Relaxed point defects in ZnBe3Te4 (P-43m)

Each is one defect in a periodic cell, named by the atoms that it adds and removes. Nearby atoms may have rearranged, and its site needn't be the most stable one. Unless it was free, the lattice is the bulk crystal's, which may come from another functional.

Cl in place of one Te atom (Be18ClTe23Zn6, charge -1), relaxed in HSE06:
48
Lattice="-5.7768 -5.7768 5.7768 -5.7768 5.7768 5.7768 -5.7768 0 -11.5537" pbc="T T T"
Te -7.159 1.518 -7.416
Te -10.073 4.309 -7.195
Be -8.593 2.849 -5.875
Be -8.805 -2.649 -5.777
Zn -5.724 0.009 -5.827
Cl -10.331 -3.413 -4.564
Zn -10.396 5.371 -4.611
Te -7.287 -1.433 -4.284
Te -10.053 1.523 -4.278
Te -12.98 4.305 -4.308
Be -11.556 -2.654 -3.023
Be -5.832 -2.903 -2.891
Be -8.66 0.054 -2.881
Be -5.693 2.813 -2.883
Be -2.803 0.041 -2.82
Be -11.659 2.848 -2.824
Te -7.436 -4.352 -1.655
Te -4.277 -1.513 -1.512
Te -10.06 -1.443 -1.515
Te -7.253 1.497 -1.472
Te -13.213 1.523 -1.397
Te -10.057 4.092 -1.399
Be -8.685 -2.915 -0.055
Zn -11.623 0.006 0.022
Zn -5.755 -0.019 0.027
Be -8.646 2.826 0.095
Te -9.985 -4.32 1.502
Te -12.957 -1.674 1.496
Te -7.312 -1.522 1.477
Te -10.08 1.468 1.543
Te -4.256 1.548 1.485
Te -7.26 4.28 1.525
Be -14.573 -0.381 2.762
Be -2.826 0.033 2.792
Be -5.861 -2.913 2.913
Be -8.683 -0.026 2.89
Be -5.75 2.922 2.923
Te -4.297 -1.381 4.152
Te -7.302 1.522 4.248
Te -10.047 -1.514 4.272
Te -7.172 -4.34 4.391
Be -8.625 -2.9 5.721
Zn -11.623 0.029 5.701
Zn -5.789 0.038 5.755
Be -8.652 2.91 5.787
Te -7.387 -1.367 7.264
Te -10.118 1.531 7.258
Be -8.786 0.038 8.707

Sb in place of one Zn atom (Be18SbTe24Zn5, charge +3), loosely relaxed in r2SCAN:
48
Lattice="-5.7768 -5.7768 5.7768 -5.7768 5.7768 5.7768 -5.7768 0 -11.5537" pbc="T T T"
Te -7.267 1.51 -7.262
Be -8.598 -2.827 -5.842
Zn -5.762 -0.023 -5.778
Zn -11.546 0.052 -5.778
Be -8.603 2.851 -5.687
Te -7.273 -1.5 -4.274
Te -10.034 1.494 -4.266
Te -9.954 -4.188 -4.191
Be -2.962 -0.079 -2.955
Be -8.649 -0.004 -2.875
Be -5.773 2.865 -2.872
Be -11.606 -2.823 -2.829
Be -11.465 2.849 -2.841
Te -15.726 -1.578 -1.598
Te -7.27 -4.277 -1.504
Te -10.039 -1.504 -1.498
Te -4.305 -1.501 -1.51
Te -13.029 1.505 -1.501
Te -7.282 1.5 -1.503
Te -10.039 4.273 -1.494
Be -8.665 -2.908 -0.002
Zn -11.526 -0.01 0.011
Zn -5.806 -0.005 -0.018
Be -8.663 2.862 -0.001
Te -10.061 -4.279 1.497
Te -13.023 -1.503 1.505
Te -7.29 -1.504 1.492
Te -10.049 1.499 1.494
Te -4.299 1.504 1.497
Te -7.281 4.279 1.485
Te -1.599 -1.576 1.591
Be -5.725 -2.824 2.822
Be -5.863 2.849 2.838
Be -14.367 -0.078 2.947
Be -8.679 0 2.868
Be -2.944 0.097 2.943
Be -11.554 2.865 2.867
Te -7.38 -4.186 4.183
Te -10.05 -1.501 4.264
Te -4.283 -1.488 4.28
Te -7.289 1.492 4.266
Be -8.726 2.852 5.682
Sb -5.777 -5.773 5.772
Be -8.732 -2.826 5.841
Zn -11.56 -0.019 5.759
Te -7.267 -1.484 7.267
Te -10.06 1.51 7.255
Be -8.607 0.096 8.605

Sb in place of one Zn atom (Be18SbTe24Zn5, charge -1), loosely relaxed in r2SCAN:
48
Lattice="-5.7768 -5.7768 5.7768 -5.7768 5.7768 5.7768 -5.7768 0 -11.5537" pbc="T T T"
Te -7.241 1.476 -7.305
Be -8.626 -2.757 -5.818
Zn -5.712 0.033 -5.808
Be -8.68 2.89 -5.795
Sb -10.963 5.261 -5.194
Te -7.223 -1.418 -4.299
Te -10.054 1.505 -4.277
Te -9.881 -3.895 -4.098
Be -5.796 -2.873 -2.893
Be -8.673 0.009 -2.898
Be -2.854 0.074 -2.875
Be -11.577 2.881 -2.892
Be -11.6 -2.762 -2.843
Te -7.272 -4.275 -1.494
Te -4.283 -1.489 -1.543
Te -13.09 1.481 -1.467
Te -7.285 1.515 -1.518
Te -10.06 4.258 -1.512
Te -10.063 -1.424 -1.447
Zn -5.797 -0.022 -0.056
Be -8.654 -2.866 -0.007
Zn -11.592 0.018 0.047
Be -8.689 2.886 -0.005
Te -4.292 1.48 1.412
Te -10.03 -4.244 1.487
Te -13.067 -1.517 1.502
Te -7.282 -1.475 1.487
Te -10.073 1.513 1.51
Te -7.314 4.28 1.474
Te -1.764 -1.698 1.639
Be -14.516 -0.002 2.817
Be -5.834 2.835 2.775
Be -11.542 -2.882 2.874
Be -5.847 -2.899 2.902
Be -8.683 0.005 2.872
Be -2.95 0.047 2.887
Te -4.14 4.079 3.997
Te -7.254 -4.281 4.286
Te -10.06 -1.487 4.258
Te -4.313 -1.458 4.261
Te -7.298 1.505 4.255
Be -8.641 -2.901 5.695
Be -8.77 2.837 5.721
Zn -11.584 -0.018 5.754
Zn -5.774 0.03 5.769
Te -7.281 -1.459 7.229
Te -10.122 1.48 7.261
Be -8.661 0.036 8.6

Sb in place of one Zn atom (Be18SbTe24Zn5, charge -3), loosely relaxed in r2SCAN:
48
Lattice="-5.7768 -5.7768 5.7768 -5.7768 5.7768 5.7768 -5.7768 0 -11.5537" pbc="T T T"
Te -7.327 1.452 -7.331
Be -8.485 -2.596 -5.911
Zn -5.613 0.152 -5.918
Be -8.738 2.853 -5.88
Zn -11.553 -0.082 -5.772
Sb -10.956 -5.465 -4.644
Te -7.035 -1.253 -4.301
Te -10.07 1.456 -4.279
Te -9.565 -3.207 -3.958
Be -11.919 -3.558 -3.537
Be -2.877 0.043 -2.916
Be -11.648 2.759 -2.866
Be -5.792 -2.843 -2.845
Be -8.622 0.05 -2.83
Te -7.329 -4.274 -1.512
Te -4.252 -1.512 -1.503
Te -13.123 1.419 -1.466
Te -7.232 1.545 -1.487
Te -10.092 4.121 -1.45
Te -9.953 -1.283 -1.287
Be -8.587 -2.773 0.009
Zn -5.76 -0.027 -0.029
Zn -11.583 0.051 0.118
Be -8.688 2.835 0.055
Te -4.248 1.466 1.403
Te -9.995 -4.178 1.46
Te -13.146 -1.534 1.456
Te -7.212 -1.483 1.54
Te -7.297 4.242 1.482
Te -10.067 1.522 1.604
Be -14.888 -0.186 2.642
Be -11.585 -2.85 2.83
Be -2.896 -0.07 2.805
Be -5.751 2.805 2.809
Be -5.811 -2.965 2.908
Be -8.667 -0.021 2.902
Te -7.276 -4.351 4.247
Te -10.112 -1.482 4.228
Te -4.29 -1.477 4.187
Te -4.38 4.161 4.2
Te -7.276 1.45 4.26
Be -8.691 -2.929 5.615
Zn -11.631 0.021 5.742
Be -8.71 2.779 5.765
Te -7.363 -1.579 7.171
Te -10.093 1.409 7.277
Te -7.379 4.074 7.281
Be -8.744 -0.154 8.676

Sb in place of one Zn atom (Be18SbTe24Zn5, charge -2, atomic moments summing to 0.5 μB), loosely relaxed in r2SCAN:
48
Lattice="-5.7768 -5.7768 5.7768 -5.7768 5.7768 5.7768 -5.7768 0 -11.5537" pbc="T T T"
Te -7.326 1.409 -7.362
Te -10.083 -1.544 -7.217
Zn -5.662 0.123 -5.872
Be -8.706 2.84 -5.908
Be -8.518 -2.761 -5.757
Zn -11.575 -0.03 -5.752
Sb -11.321 -5.586 -4.856
Te -7.103 -1.31 -4.29
Te -10.065 1.484 -4.285
Te -9.485 -3.675 -3.766
Be -11.91 -3.568 -3.565
Be -2.881 0.066 -2.957
Be -14.454 -0.121 -2.855
Be -5.73 -2.791 -2.81
Be -8.626 0.06 -2.839
Be -11.633 2.763 -2.831
Te -10.103 4.228 -1.55
Te -4.214 -1.431 -1.504
Te -7.231 1.568 -1.514
Te -7.107 -4.128 -1.35
Te -13.085 1.413 -1.434
Te -9.94 -1.308 -1.343
Be -8.529 -2.728 0.025
Zn -5.767 0.013 -0.031
Be -8.673 2.903 -0.025
Zn -11.509 0.046 0.104
Te -10.007 -4.162 1.433
Te -13.134 -1.535 1.389
Te -4.257 1.477 1.444
Te -7.294 4.28 1.455
Te -7.197 -1.421 1.568
Te -10.042 1.582 1.565
Be -15.094 -0.34 2.241
Be -11.582 -2.836 2.827
Be -5.777 2.856 2.813
Be -5.782 -2.921 2.911
Be -2.985 -0.097 2.906
Be -8.649 0.038 2.894
Te -7.302 -4.284 4.179
Te -10.085 -1.463 4.215
Te -4.337 4.188 4.193
Te -7.269 1.494 4.275
Be -8.688 -2.903 5.639
Be -8.747 2.793 5.738
Zn -11.533 0.009 5.786
Te -7.314 -1.578 7.194
Te -10.045 1.415 7.332
Te -7.501 4.008 7.392

Sb in place of one Zn atom (Be18SbTe24Zn5, atomic moments summing to 0.5 μB), loosely relaxed in r2SCAN:
48
Lattice="-5.7768 -5.7768 5.7768 -5.7768 5.7768 5.7768 -5.7768 0 -11.5537" pbc="T T T"
Be -8.689 0.03 -8.6
Te -7.216 1.464 -7.275
Te -10.064 -1.474 -7.245
Zn -11.54 0.038 -5.775
Zn -5.754 -0.04 -5.781
Be -8.677 -2.9 -5.74
Be -8.553 2.823 -5.723
Te -10.066 -4.29 -4.29
Te -13.021 -1.467 -4.298
Te -7.263 -1.502 -4.269
Te -10.022 1.499 -4.258
Te -13.183 4.071 -3.993
Be -11.524 -2.898 -2.914
Be -5.76 -2.874 -2.876
Be -14.366 0.036 -2.903
Be -8.643 -0.002 -2.881
Be -2.912 0.063 -2.915
Be -11.485 2.816 -2.77
Te -15.558 -1.692 -1.632
Te -7.299 -4.241 -1.509
Te -10.05 -1.492 -1.515
Te -4.235 -1.486 -1.492
Te -7.264 1.52 -1.51
Te -10.004 4.267 -1.474
Te -13.027 1.463 -1.422
Zn -5.756 0.023 -0.055
Be -8.673 -2.859 -0.012
Zn -11.507 -0.034 0.044
Be -8.624 2.897 0.028
Te -7.276 -1.421 1.446
Te -10.089 -4.248 1.46
Te -13.035 -1.496 1.529
Te -10.036 1.521 1.509
Te -4.245 1.477 1.456
Te -7.255 4.298 1.54
Be -5.758 -2.769 2.827
Be -11.544 -2.867 2.9
Be -14.456 0.027 2.875
Be -8.654 0.037 2.895
Be -5.729 2.857 2.864
Te -7.461 -3.949 4.087
Te -10.098 -1.413 4.286
Te -7.259 1.529 4.291
Sb -6.214 5.367 5.351
Be -8.723 -2.768 5.796
Zn -11.62 0.04 5.778
Be -8.687 2.855 5.822
Te -10.094 1.472 7.304

Sb in place of one Zn atom (Be36SbTe48Zn11, charge +1), relaxed in r2SCAN:
96
Lattice="5.7768 11.5537 5.7768 5.7768 5.7768 -11.5537 -5.7768 11.5537 -5.7768" pbc="T T T"
Be 0.022 14.384 -14.377
Te 1.499 15.831 -13.042
Be 2.839 8.724 -11.518
Zn 0.018 11.568 -11.543
Be -2.882 14.448 -11.548
Be 2.897 14.435 -11.545
Zn 0.002 17.342 -11.548
Be 2.885 20.219 -11.541
Te 1.507 13.057 -10.051
Te -1.494 15.839 -10.06
Te 4.28 15.83 -10.058
Te 1.5 18.83 -10.052
Te 4.279 21.614 -10.058
Te 4.277 10.073 -10.048
Be 0.006 8.672 -8.659
Be -2.82 11.581 -8.73
Be 2.883 11.56 -8.653
Be 0.011 14.45 -8.676
Be 5.769 14.433 -8.671
Be 2.891 17.324 -8.672
Be 5.769 20.218 -8.668
Be 2.88 23.088 -8.659
Be 2.822 5.804 -8.596
Be 5.744 8.724 -8.603
Te 4.267 7.284 -7.263
Te 1.495 10.062 -7.272
Te 7.277 10.084 -7.25
Te -1.487 13.062 -7.286
Te 4.274 13.057 -7.276
Te 1.508 15.825 -7.288
Te 7.264 15.829 -7.277
Te 4.277 18.83 -7.287
Te 1.488 21.605 -7.273
Te 7.26 21.628 -7.283
Te 4.265 24.579 -7.249
Zn 0.011 5.79 -5.759
Be -2.824 8.608 -5.756
Be 2.877 8.673 -5.765
Zn 0.005 11.565 -5.774
Zn 5.738 11.556 -5.763
Be 2.887 14.438 -5.778
Be 8.597 14.381 -5.792
Be -2.828 14.501 -5.808
Zn 0.016 17.332 -5.816
Zn 5.768 17.34 -5.786
Be 2.893 20.218 -5.793
Te 1.503 7.279 -4.27
Te -1.488 10.054 -4.279
Te 4.267 10.051 -4.272
Te 7.24 13.024 -4.262
Te 1.503 13.053 -4.276
Te 4.282 15.831 -4.291
Te -1.471 15.861 -4.279
Te 1.516 18.802 -4.314
Te 7.268 18.834 -4.276
Te 4.304 21.603 -4.307
Te -4.126 13.229 -4.125
Te 9.858 15.658 -4.083
Be -0.017 20.157 -2.957
Be 0.036 2.946 -2.937
Be -2.883 5.778 -2.882
Be 2.902 5.783 -2.893
Be 0.008 8.658 -2.879
Be 5.774 8.662 -2.891
Be 2.883 11.547 -2.885
Be 0.011 14.44 -2.892
Be 5.759 14.441 -2.884
Be 2.896 17.311 -2.896
Be -2.84 11.523 -2.84
Te 1.693 21.434 -1.698
Te 1.507 4.296 -1.501
Te -1.498 7.277 -1.497
Te 4.279 7.28 -1.502
Te 1.498 10.052 -1.497
Te -1.484 13.061 -1.483
Te 4.267 13.053 -1.499
Te 1.498 15.833 -1.501
Te 7.247 15.824 -1.473
Te -1.499 18.833 -1.498
Te 4.306 18.803 -1.512
Zn 0.002 5.789 0.004
Be 2.883 8.655 -0.006
Zn -0.005 11.539 -0.006
Zn 5.768 11.561 -0.009
Be 2.888 14.442 -0.007
Zn -0.002 17.324 -0.005
Sb 0.001 23.063 0.002
Te 1.499 7.28 1.499
Te 4.277 10.053 1.485
Te 1.478 13.056 1.476
Te 7.278 13.056 1.49
Te 4.273 15.851 1.485
Te 1.498 18.828 1.497
Be 2.838 11.52 2.838
Be 2.886 5.782 2.884
Te 4.124 13.225 4.123

Sb in place of one Zn atom (Be36SbTe48Zn11, charge +2, atomic moments summing to 0.7 μB), relaxed in r2SCAN:
96
Lattice="5.7768 11.5537 5.7768 5.7768 5.7768 -11.5537 -5.7768 11.5537 -5.7768" pbc="T T T"
Be 0.06 14.38 -14.375
Te 4.271 24.593 -13.057
Te 1.501 15.83 -13.029
Zn 5.772 23.091 -11.557
Be 2.83 8.727 -11.496
Zn 0.017 11.574 -11.535
Be 2.904 14.431 -11.539
Be -2.875 14.455 -11.547
Zn 0.012 17.349 -11.532
Be 2.885 20.218 -11.541
Te 4.278 10.073 -10.052
Te -1.49 15.838 -10.06
Te 4.277 15.83 -10.053
Te 4.276 21.608 -10.054
Te 1.513 13.062 -10.041
Te 1.51 18.84 -10.043
Be 0.004 8.679 -8.651
Be -2.823 11.606 -8.723
Be 5.765 14.431 -8.674
Be 0.014 14.456 -8.672
Be 2.888 17.323 -8.666
Be 8.599 17.267 -8.728
Be 5.765 20.217 -8.666
Be 2.884 23.088 -8.664
Be 2.828 5.83 -8.598
Be 5.724 8.725 -8.601
Be 2.88 11.556 -8.648
Te 4.273 7.283 -7.257
Te 1.493 10.061 -7.266
Te 7.274 10.073 -7.256
Te -1.481 13.06 -7.279
Te 4.266 13.064 -7.284
Te 1.505 15.83 -7.28
Te 7.254 15.831 -7.274
Te 4.268 18.839 -7.288
Te 1.494 21.609 -7.275
Te 7.26 21.623 -7.279
Te 4.267 24.595 -7.266
Zn 0.018 5.798 -5.759
Be 2.881 8.68 -5.762
Zn 0.021 11.572 -5.763
Zn 5.739 11.563 -5.776
Be 2.886 14.443 -5.776
Be 8.597 14.377 -5.826
Be -2.825 14.502 -5.829
Zn 0.002 17.34 -5.815
Zn 5.752 17.341 -5.785
Be 2.885 20.22 -5.789
Be -2.823 8.604 -5.716
Te 1.512 7.286 -4.264
Te -1.475 10.053 -4.276
Te 4.274 10.054 -4.272
Te 7.258 13.036 -4.268
Te 1.51 13.063 -4.265
Te 4.277 15.832 -4.281
Te -1.48 15.85 -4.28
Te 1.506 18.815 -4.293
Te 7.258 18.831 -4.276
Te 4.289 21.605 -4.293
Te -4.139 13.189 -4.138
Te 9.911 15.689 -4.132
Be -0.053 20.154 -2.954
Be 0.056 2.95 -2.944
Be -2.875 5.771 -2.874
Be 2.904 5.78 -2.897
Be 0.013 8.655 -2.872
Be 5.777 8.666 -2.889
Be 2.888 11.547 -2.888
Be 0.011 14.441 -2.891
Be 5.763 14.444 -2.89
Be 2.887 17.312 -2.891
Be -2.827 11.488 -2.826
Te 1.645 21.465 -1.642
Te 1.501 4.297 -1.497
Te -1.5 7.276 -1.499
Te 4.269 7.286 -1.51
Te 1.502 10.053 -1.5
Te -1.492 13.064 -1.491
Te 4.265 13.062 -1.507
Te 1.498 15.831 -1.5
Te 7.26 15.828 -1.486
Te 4.286 18.819 -1.508
Sb -0.001 0.003 -0.001
Zn 0.005 5.796 0.007
Be 2.879 8.654 -0.01
Zn -0.006 11.532 -0.007
Zn 5.767 11.564 -0.023
Be 2.887 14.44 -0.01
Te 1.504 7.28 1.504
Te 4.278 10.054 1.478
Te 1.48 13.058 1.481
Te 7.276 13.054 1.484
Te 4.274 15.845 1.484
Te 1.501 18.812 1.502
Be 2.876 5.768 2.877
Te 4.13 13.199 4.131

Sb in place of one Zn atom (Be18SbTe24Zn5, charge +3), relaxed in HSE06:
48
Lattice="-5.7768 -5.7768 5.7768 -5.7768 5.7768 5.7768 -5.7768 0 -11.5537" pbc="T T T"
Be -8.718 0.117 -8.609
Te -7.274 1.523 -7.248
Be -8.595 -2.82 -5.856
Zn -5.763 -0.027 -5.758
Be -8.605 2.856 -5.669
Te -13.061 -1.481 -4.267
Te -7.287 -1.514 -4.267
Te -10.036 1.487 -4.266
Te -9.953 -4.182 -4.194
Be -2.961 -0.088 -2.955
Be -8.648 -0.007 -2.876
Be -5.774 2.861 -2.868
Be -11.617 -2.82 -2.824
Be -11.45 2.854 -2.845
Te -15.723 -1.577 -1.6
Te -7.278 -4.273 -1.517
Te -10.026 -1.52 -1.512
Te -4.309 -1.506 -1.519
Te -13.022 1.52 -1.513
Te -7.286 1.497 -1.504
Te -10.033 4.27 -1.489
Be -8.664 -2.913 -0.002
Zn -11.511 -0.01 -0.001
Zn -5.812 -0.012 -0.01
Be -8.663 2.856 -0.001
Te -10.049 -4.274 1.511
Te -13.016 -1.502 1.51
Te -7.299 -1.517 1.504
Te -10.041 1.498 1.499
Te -4.307 1.518 1.508
Te -7.29 4.274 1.481
Te -1.603 -1.572 1.593
Be -5.715 -2.822 2.817
Be -5.879 2.855 2.839
Be -14.366 -0.087 2.948
Be -8.68 -0.006 2.87
Be -11.555 2.862 2.861
Te -7.379 -4.181 4.188
Te -10.039 -1.516 4.258
Te -4.266 -1.486 4.258
Te -7.293 1.487 4.261
Zn -11.563 -0.026 5.747
Be -8.724 2.855 5.666
Sb -5.775 -5.77 5.772
Zn -5.774 0.034 5.771
Be -8.736 -2.819 5.854
Te -10.054 1.522 7.243
Be -8.611 0.115 8.605

Sb in place of one Zn atom (Be18SbTe24Zn5, charge +2, atomic moments summing to 0.7 μB), relaxed in HSE06:
48
Lattice="-5.7768 -5.7768 5.7768 -5.7768 5.7768 5.7768 -5.7768 0 -11.5537" pbc="T T T"
Te -7.268 1.5 -7.27
Be -8.603 -2.829 -5.82
Zn -5.755 -0.017 -5.775
Be -8.61 2.85 -5.711
Te -7.27 -1.495 -4.268
Te -10.039 1.493 -4.271
Te -9.921 -4.147 -4.15
Be -2.95 -0.05 -2.951
Be -8.651 0.003 -2.883
Be -14.392 0.066 -2.935
Be -5.778 2.876 -2.881
Be -11.593 -2.829 -2.834
Be -11.484 2.846 -2.842
Te -7.271 -4.261 -1.498
Te -10.034 -1.497 -1.505
Te -4.288 -1.505 -1.518
Te -13.036 1.501 -1.496
Te -7.283 1.506 -1.509
Te -10.033 4.268 -1.496
Be -8.664 -2.89 -0.002
Zn -11.525 -0.008 0.016
Zn -5.798 -0.007 -0.027
Be -8.663 2.865 -0.001
Te -10.057 -4.262 1.492
Te -13.037 -1.502 1.509
Te -7.291 -1.494 1.496
Te -10.045 1.506 1.504
Te -4.291 1.501 1.491
Te -7.29 4.272 1.488
Te -1.63 -1.628 1.628
Be -5.738 -2.828 2.828
Be -5.845 2.848 2.838
Be -14.379 -0.05 2.943
Be -8.675 0.004 2.876
Be -2.937 0.068 2.931
Be -11.552 2.876 2.874
Te -7.411 -4.145 4.144
Te -10.054 -1.496 4.259
Te -4.276 -1.495 4.276
Te -7.289 1.494 4.266
Be -8.72 2.848 5.707
Be -8.726 -2.828 5.818
Zn -11.569 -0.017 5.763
Zn -5.775 0.027 5.772
Sb -5.779 5.774 5.773
Te -7.273 -1.493 7.271
Te -10.061 1.5 7.265
Te -9.92 -1.63 9.921

Sb in place of one Zn atom (Be18SbTe24Zn5, charge +1), relaxed in HSE06:
48
Lattice="-5.7768 -5.7768 5.7768 -5.7768 5.7768 5.7768 -5.7768 0 -11.5537" pbc="T T T"
Te -10.06 -1.499 -7.268
Te -7.261 1.479 -7.285
Be -8.608 -2.833 -5.792
Zn -5.748 -0.012 -5.79
Be -8.615 2.84 -5.745
Te -7.255 -1.478 -4.27
Te -10.04 1.495 -4.272
Te -9.892 -4.111 -4.111
Te -13.2 4.107 -4.127
Be -14.396 0.026 -2.924
Be -8.655 0.008 -2.888
Be -2.943 -0.016 -2.949
Be -5.782 2.887 -2.89
Be -11.574 -2.834 -2.839
Be -11.51 2.838 -2.839
Te -7.262 -4.25 -1.48
Te -10.042 -1.475 -1.495
Te -4.271 -1.509 -1.519
Te -13.045 1.488 -1.481
Te -7.281 1.51 -1.514
Te -10.03 4.264 -1.502
Be -8.665 -2.87 -0.002
Zn -11.538 -0.006 0.034
Zn -5.786 -0.007 -0.043
Be -8.663 2.871 -0.001
Te -10.067 -4.25 1.472
Te -13.056 -1.505 1.511
Te -7.283 -1.475 1.486
Te -10.047 1.511 1.51
Te -4.281 1.487 1.474
Te -7.294 4.267 1.495
Be -5.758 -2.833 2.835
Be -5.818 2.839 2.834
Be -14.387 -0.016 2.943
Be -8.672 0.008 2.881
Be -2.933 0.029 2.919
Be -11.549 2.887 2.883
Te -7.44 -4.111 4.109
Te -4.125 4.101 4.119
Te -10.071 -1.479 4.259
Te -7.288 1.496 4.267
Be -8.716 2.839 5.741
Be -8.721 -2.831 5.788
Zn -11.576 -0.011 5.779
Zn -5.775 0.018 5.772
Te -7.266 -1.499 7.261
Te -10.068 1.479 7.28
Sb -11.552 0 11.549

Sb in place of one Zn atom (Be18SbTe24Zn5, atomic moments summing to 0.5 μB), relaxed in HSE06:
48
Lattice="-5.7768 -5.7768 5.7768 -5.7768 5.7768 5.7768 -5.7768 0 -11.5537" pbc="T T T"
Be -8.687 0.032 -8.6
Te -10.054 -1.48 -7.251
Te -7.221 1.472 -7.277
Zn -11.542 0.026 -5.769
Zn -5.756 -0.042 -5.776
Be -8.682 -2.906 -5.737
Be -8.553 2.825 -5.718
Te -10.088 -4.305 -4.313
Te -13.028 -1.479 -4.283
Te -7.276 -1.507 -4.262
Te -10.019 1.497 -4.254
Te -13.184 4.066 -3.987
Be -11.519 -2.906 -2.917
Be -5.763 -2.871 -2.877
Be -14.369 0.037 -2.905
Be -8.64 0.002 -2.878
Be -2.905 0.068 -2.909
Be -11.481 2.817 -2.77
Te -15.553 -1.694 -1.632
Te -7.298 -4.238 -1.51
Te -10.04 -1.499 -1.525
Te -4.228 -1.492 -1.501
Te -7.265 1.529 -1.509
Te -9.997 4.269 -1.481
Te -13.035 1.472 -1.434
Zn -5.754 0.019 -0.055
Be -8.671 -2.858 -0.011
Zn -11.515 -0.034 0.032
Be -8.63 2.898 0.028
Te -10.08 -4.248 1.467
Te -13.042 -1.493 1.534
Te -7.278 -1.427 1.454
Te -10.039 1.52 1.512
Te -4.253 1.488 1.473
Te -7.264 4.295 1.541
Be -5.751 -2.768 2.825
Be -11.545 -2.865 2.895
Be -14.462 0.04 2.868
Be -8.653 0.037 2.895
Be -5.735 2.867 2.871
Te -7.46 -3.933 4.087
Te -10.087 -1.427 4.278
Te -7.259 1.528 4.289
Sb -6.211 5.369 5.354
Be -8.725 -2.77 5.803
Zn -11.611 0.034 5.781
Be -8.679 2.861 5.817
Te -10.08 1.485 7.3

Sb in place of one Zn atom (Be18SbTe24Zn5, charge -1), relaxed in HSE06:
48
Lattice="-5.7768 -5.7768 5.7768 -5.7768 5.7768 5.7768 -5.7768 0 -11.5537" pbc="T T T"
Te -7.251 1.482 -7.305
Be -8.622 -2.76 -5.823
Zn -5.711 0.03 -5.807
Be -8.678 2.887 -5.799
Sb -10.958 5.259 -5.191
Te -7.231 -1.427 -4.294
Te -10.056 1.51 -4.282
Te -9.868 -3.88 -4.09
Be -5.799 -2.871 -2.889
Be -8.671 0.016 -2.903
Be -2.853 0.083 -2.87
Be -11.576 2.881 -2.894
Be -11.602 -2.765 -2.846
Te -7.282 -4.272 -1.499
Te -4.277 -1.49 -1.548
Te -10.058 -1.43 -1.465
Te -13.08 1.485 -1.473
Te -7.283 1.516 -1.517
Te -10.054 4.252 -1.521
Be -8.657 -2.862 -0.012
Zn -5.794 -0.025 -0.041
Be -8.685 2.892 -0.006
Zn -11.584 0.013 0.053
Te -4.284 1.493 1.421
Te -10.029 -4.238 1.488
Te -13.08 -1.521 1.504
Te -7.294 -1.48 1.493
Te -10.068 1.525 1.513
Te -7.319 4.284 1.481
Te -1.759 -1.702 1.64
Be -14.524 -0.002 2.81
Be -5.836 2.837 2.778
Be -11.547 -2.878 2.869
Be -5.856 -2.901 2.905
Be -8.687 0.007 2.87
Be -2.947 0.044 2.883
Te -4.138 4.073 3.999
Te -10.057 -1.493 4.249
Te -7.244 -4.291 4.299
Te -4.304 -1.469 4.25
Te -7.303 1.503 4.251
Be -8.638 -2.903 5.689
Be -8.768 2.838 5.722
Zn -11.581 -0.018 5.755
Zn -5.78 0.019 5.766
Te -7.297 -1.466 7.24
Te -10.119 1.488 7.268
Be -8.665 0.038 8.607

Sb in place of one Zn atom (Be18SbTe24Zn5, charge -2, atomic moments summing to 0.5 μB), loosely relaxed in HSE06:
48
Lattice="-5.7768 -5.7768 5.7768 -5.7768 5.7768 5.7768 -5.7768 0 -11.5537" pbc="T T T"
Te -7.335 1.41 -7.372
Te -10.071 -1.553 -7.23
Zn -5.666 0.117 -5.869
Be -8.709 2.84 -5.914
Be -8.525 -2.77 -5.754
Zn -11.566 -0.033 -5.751
Sb -11.324 -5.59 -4.847
Te -7.116 -1.328 -4.283
Te -10.057 1.49 -4.281
Te -9.476 -3.668 -3.746
Be -11.907 -3.57 -3.569
Be -14.456 -0.124 -2.855
Be -2.873 0.073 -2.947
Be -5.725 -2.788 -2.809
Be -8.623 0.062 -2.841
Be -11.633 2.762 -2.836
Te -10.103 4.221 -1.56
Te -4.206 -1.432 -1.507
Te -7.237 1.579 -1.52
Te -7.123 -4.108 -1.365
Te -9.925 -1.325 -1.362
Te -13.09 1.419 -1.443
Be -8.527 -2.721 0.03
Zn -5.776 0.014 -0.03
Be -8.674 2.908 -0.025
Zn -11.505 0.042 0.089
Te -10 -4.158 1.437
Te -13.141 -1.541 1.381
Te -4.256 1.484 1.45
Te -7.297 4.279 1.462
Te -7.203 -1.426 1.584
Te -10.04 1.586 1.565
Be -15.093 -0.34 2.239
Be -11.584 -2.834 2.823
Be -5.774 2.864 2.821
Be -5.784 -2.927 2.918
Be -2.984 -0.098 2.899
Be -8.651 0.042 2.897
Te -7.288 -4.292 4.198
Te -10.082 -1.468 4.21
Te -4.341 4.2 4.206
Te -7.269 1.498 4.275
Be -8.689 -2.909 5.634
Be -8.745 2.794 5.739
Zn -11.542 0.02 5.78
Te -7.325 -1.59 7.191
Te -10.041 1.418 7.338
Te -7.501 4.006 7.394
